Relaxed crystal structures

NaSrVO4 (Cmcm), relaxed in r2SCAN:
{"group": "Cmcm", "cell": {"a": 6.089, "b": 9.542, "c": 7.372}, "sites": [["Na", "4c", 0, 0.3255, 0.25], ["Sr", "4a", 0, 0, 0], ["V", "4c", 0, 0.6426, 0.25], ["O", "8f", 0, 0.257, 0.5608], ["O", "8g", 0.2293, 0.5343, 0.25]]}

CuCdVO4 (Cmcm), relaxed in r2SCAN:
{"group": "Cmcm", "cell": {"a": 5.982, "b": 8.996, "c": 6.492}, "sites": [["Cu", "4c", 0, 0.3075, 0.25], ["Cd", "4a", 0, 0, 0], ["V", "4c", 0, 0.6344, 0.25], ["O", "8f", 0, 0.2585, 0.5323], ["O", "8g", 0.2333, 0.5174, 0.25]]}

NaMgVO4 (Cmcm), relaxed in r2SCAN:
{"group": "Cmcm", "cell": {"a": 5.606, "b": 8.776, "c": 6.749}, "sites": [["Na", "4c", 0, 0.3169, 0.25], ["Mg", "4a", 0, 0, 0], ["V", "4c", 0, 0.6558, 0.25], ["O", "8f", 0, 0.2272, 0.5538], ["O", "8g", 0.2468, 0.0398, 0.25]]}

AgCdVO4 (Cmcm), relaxed in r2SCAN:
{"group": "Cmcm", "cell": {"a": 5.833, "b": 9.267, "c": 6.989}, "sites": [["Ag", "4c", 0, 0.3119, 0.25], ["Cd", "4a", 0, 0, 0], ["V", "4c", 0, 0.6494, 0.25], ["O", "8f", 0, 0.2424, 0.5554], ["O", "8g", 0.245, 0.5401, 0.25]]}
